Relaxed structures from a DFT study of La on Al's site in Al2O3 (R-3c)

They can include metastable forms, forms that only their symmetry keeps from distorting, and reference structures, such as a clean host or a free molecule. Many lattices were held, and may come from another functional. Learned potentials proposed many of the starting structures, and made any amorphous part.

A supercell with the defect (75 Al, 1 La and 114 O atoms, charge +1, net moment 1 μB), relaxed in HSE06:
190
Lattice="4.7596 10.9917 -4.3321 7.1393 -9.6178 -4.3321 -11.8989 -1.374 -4.3321" pbc="T T T"
Al -0.005 0.004 -11.079
Al -0.011 -2.74 -10.589
Al -2.382 1.363 -10.585
Al 2.382 1.37 -10.592
O -3.112 -5.387 -9.751
O -0.914 -4.14 -9.773
O 1.648 -2.857 -9.76
O -0.73 -1.251 -9.757
O 4.039 -1.25 -9.753
O 1.463 0.004 -9.764
O 6.235 0.008 -9.77
O -0.716 1.278 -9.776
O 4.039 1.267 -9.75
O -3.11 2.855 -9.754
O -0.933 4.116 -9.754
O -3.098 -2.864 -9.748
O -3.306 -0.006 -9.748
O 1.653 2.834 -9.742
O -3.13 5.367 -9.745
Al -4.763 -5.504 -8.91
Al 0.005 -5.497 -8.919
Al 2.384 -1.367 -8.943
Al 7.135 -1.373 -8.904
Al -4.764 2.748 -8.908
Al 4.757 2.748 -8.898
Al -0.004 2.75 -8.917
Al -2.432 6.852 -8.905
Al -2.379 -1.371 -8.845
Al 2.409 -4.124 -8.451
Al 0.003 0.02 -8.454
Al -4.76 -8.247 -8.42
Al -2.379 -4.131 -8.441
Al -4.758 -0.007 -8.428
Al 4.773 0.011 -8.43
Al 9.516 -0.001 -8.407
Al -2.387 4.13 -8.43
Al 2.37 4.074 -8.424
Al -4.767 8.257 -8.41
O -1.557 -2.682 -7.655
O -3.839 -9.621 -7.593
O -6.413 -8.365 -7.594
O -1.661 -8.352 -7.576
O -4.04 -6.77 -7.583
O 0.718 -6.752 -7.569
O -6.235 -5.514 -7.601
O -1.46 -5.493 -7.569
O 3.311 -5.483 -7.574
O -4.05 -4.264 -7.606
O 0.767 -4.271 -7.607
O 5.498 -4.23 -7.581
O -6.437 -2.642 -7.595
O 3.128 -2.625 -7.601
O 7.874 -2.631 -7.584
O -3.895 -1.418 -7.627
O 0.96 -1.362 -7.625
O 5.689 -1.366 -7.595
O 10.44 -1.374 -7.594
O -6.407 -0.106 -7.573
O 3.126 -0.086 -7.593
O 7.87 -0.111 -7.591
O -1.642 -0.025 -7.644
O -4.049 1.517 -7.606
O 0.74 1.487 -7.579
O 5.496 1.491 -7.588
O 10.246 1.484 -7.596
O 3.312 2.748 -7.575
O 8.064 2.736 -7.587
O -6.225 2.759 -7.58
O -1.445 2.772 -7.592
O -4.041 4.026 -7.598
O 0.731 3.998 -7.575
O 5.487 4.013 -7.574
O -6.419 5.613 -7.595
O -1.666 5.603 -7.57
O 3.105 5.597 -7.578
O -3.848 6.877 -7.584
O -6.419 8.135 -7.59
O -1.667 8.13 -7.575
O -4.027 9.735 -7.576
O 0.91 6.83 -7.53
Al 0.085 -2.8 -6.875
Al -4.809 -2.793 -6.786
Al -2.4 1.446 -6.796
Al -4.769 5.502 -6.753
Al -7.138 -6.887 -6.74
Al -2.396 -6.877 -6.739
Al 2.369 -6.839 -6.724
Al 4.778 -2.739 -6.749
Al 9.522 -2.745 -6.739
Al -7.134 1.389 -6.732
Al 2.393 1.397 -6.737
Al 7.143 1.368 -6.734
Al -0.02 5.467 -6.721
Al 4.752 5.473 -6.718
Al -2.382 9.622 -6.735
Al -4.786 -5.504 -6.261
Al -0.017 -5.506 -6.255
Al 4.761 -5.498 -6.261
Al -7.134 -1.362 -6.257
Al 7.153 -1.371 -6.252
Al 2.445 -1.308 -6.319
Al 0.008 2.736 -6.264
Al 4.777 2.75 -6.253
Al -9.526 2.753 -6.252
Al -4.755 2.768 -6.257
Al -2.376 6.878 -6.259
Al 2.371 -9.58 -6.244
Al 2.341 6.849 -6.229
Al 7.138 6.862 -6.227
La -2.298 -1.378 -5.721
O 1.577 -2.773 -5.533
O 4.032 -9.727 -5.439
O 6.401 -8.151 -5.442
O 1.641 -8.116 -5.398
O -0.927 -6.871 -5.404
O 3.832 -6.859 -5.406
O -3.128 -5.684 -5.409
O 1.641 -5.593 -5.407
O 6.408 -5.617 -5.419
O -5.61 -4.06 -5.439
O -0.728 -3.98 -5.408
O 4.026 -4.009 -5.419
O -3.506 -3.111 -5.395
O 6.215 -2.751 -5.425
O -8.069 -2.739 -5.413
O -0.122 -1.579 -5.363
O -10.236 -1.482 -5.392
O -5.47 -1.49 -5.422
O 4.045 -1.478 -5.43
O -7.869 0.117 -5.407
O 1.731 0.147 -5.407
O 6.402 0.113 -5.435
O -3.327 0.467 -5.403
O -0.918 1.325 -5.426
O -10.446 1.371 -5.415
O -5.736 1.424 -5.403
O 3.865 1.392 -5.407
O -7.891 2.649 -5.406
O 1.657 2.638 -5.406
O 6.413 2.639 -5.419
O -3.08 2.761 -5.442
O -5.484 4.244 -5.425
O -0.711 4.227 -5.409
O 4.028 4.237 -5.414
O -3.302 5.526 -5.415
O 1.457 5.485 -5.394
O 6.201 5.495 -5.416
O -0.731 6.754 -5.406
O 4.018 6.776 -5.449
O 1.649 8.362 -5.431
O 6.412 8.35 -5.407
O 3.828 9.616 -5.433
Al 4.759 -8.239 -4.572
Al -9.518 0.007 -4.566
Al 4.774 0 -4.577
Al 2.382 4.124 -4.562
Al -2.361 4.175 -4.579
Al 4.758 8.241 -4.567
Al -2.404 -4.261 -4.542
Al 2.431 -4.182 -4.524
Al -4.864 0.057 -4.545
Al 0.148 0.086 -4.502
Al 2.376 -6.893 -4.08
Al -4.817 -2.827 -4.093
Al 4.757 -2.754 -4.103
Al -7.172 1.404 -4.087
Al 2.446 1.4 -4.085
Al -2.427 1.461 -4.098
Al 0.015 5.499 -4.081
Al 4.756 5.495 -4.081
Al 0.016 -2.798 -3.958
O -3.991 -1.274 -3.351
O -1.475 -0.052 -3.379
O 3.102 -2.871 -3.254
O -1.687 -2.811 -3.337
O 3.105 5.389 -3.257
O 3.103 -5.402 -3.24
O 0.938 -4.14 -3.244
O 0.761 -1.269 -3.174
O -6.227 0.014 -3.244
O 3.313 0.006 -3.241
O -4.053 1.291 -3.197
O 0.763 1.267 -3.23
O -1.64 2.867 -3.247
O 3.119 2.874 -3.241
O 0.926 4.119 -3.241
Al -2.4 -1.361 -2.376
Al 2.416 -1.375 -2.379
Al 0.004 2.755 -2.395
Al 0.033 -0.015 -1.881
